Relaxed structures: In0.375Ga0.625As/In0.4375Al0.5625As0.5P0.5 on In0.375Ga0.625As(001)

Each layer is strained to the substrate's lattice, and an alloy is one quasirandom cell.

A superlattice of the two layers (Al13As36Ga15In20P12), relaxed in r2SCAN:
96
Lattice="8.2222 0 0 0 8.2222 0 0 0 34.4325" pbc="T T T"
Ga 4.143 0.021 0.703
Ga 4.13 4.096 0.737
Ga 8.203 4.14 0.677
In 8.195 8.212 0.704
As 2.045 4.174 2.057
As 6.178 4.196 2.099
As 2.165 8.153 2.146
As 6.059 8.137 2.205
In 2.086 2.084 3.618
In 6.138 2.092 3.635
Ga 2.094 6.131 3.555
Ga 6.132 6.128 3.606
As 0.013 6.165 4.92
As 4.101 6.061 5.041
As 0.006 2.047 5.14
As 4.107 2.16 5.238
In 0.005 4.163 6.616
Ga 4.108 4.155 6.617
In 0.004 8.161 6.623
In 4.108 8.176 6.619
As 2.162 4.135 8.107
As 6.062 4.137 8.103
As 2.057 8.216 8.221
As 6.165 8.215 8.216
Ga 2.092 2.097 9.531
Ga 6.131 2.096 9.531
Ga 2.092 6.142 9.525
Ga 6.131 6.143 9.526
As 0.002 6.066 10.818
As 0.004 2.169 10.872
As 4.109 6.175 10.929
As 4.108 2.051 10.985
Ga 0.003 4.154 12.323
Ga 4.109 4.15 12.315
In 0.011 8.196 12.318
Ga 4.106 8.182 12.363
As 2.07 4.207 13.699
As 6.154 4.201 13.681
As 2.142 8.117 13.832
As 6.085 8.122 13.797
In 2.094 2.096 15.232
In 6.128 2.086 15.208
Ga 6.139 6.122 15.213
Ga 2.09 6.111 15.261
As 8.198 6.048 16.599
As 8.212 2.16 16.734
As 4.144 6.125 16.696
As 4.121 2.064 16.848
Al 4.136 8.186 18.102
In 8.194 8.189 18.119
Al 4.17 4.12 18.164
Al 8.155 4.119 18.156
As 2.059 4.132 19.44
P 6.153 4.03 19.517
As 2.167 8.194 19.521
As 6.05 0.072 19.611
Al 6.126 2.12 20.989
In 6.14 6.097 21.026
In 2.115 2.074 21.051
In 2.087 6.14 21.092
P 8.102 2.073 22.307
P 4.253 2.083 22.512
P 8.205 6.15 22.471
As 4.136 6.148 22.703
In 8.136 0.045 23.842
Al 4.196 0.099 23.904
Al 4.148 4.015 23.941
In 8.18 4.063 23.892
P 2.15 3.98 25.23
As 2.134 0.127 25.25
P 6.062 4.092 25.347
P 6.079 0.023 25.366
Al 6.162 2.073 26.639
In 2.113 6.11 26.647
Al 6.113 6.155 26.601
Al 2.048 2.118 26.674
P 8.2 2.169 27.894
As 4.123 2.06 28.046
As 8.098 6.059 28.021
As 4.246 6.163 28.183
In 8.18 0.088 29.375
Al 8.127 4.014 29.401
Al 4.15 0.048 29.474
Al 4.194 4.06 29.478
As 2.036 4.067 30.673
As 2.124 0.034 30.82
P 6.174 3.953 30.827
As 6.094 0.146 30.956
In 6.19 6.086 32.239
In 2.03 6.113 32.273
In 2.081 2.105 32.398
Al 6.151 2.138 32.399
P 8.211 6.07 33.749
P 4.215 2.087 33.843
P 8.124 2.167 33.758
As 4.121 6.147 33.814
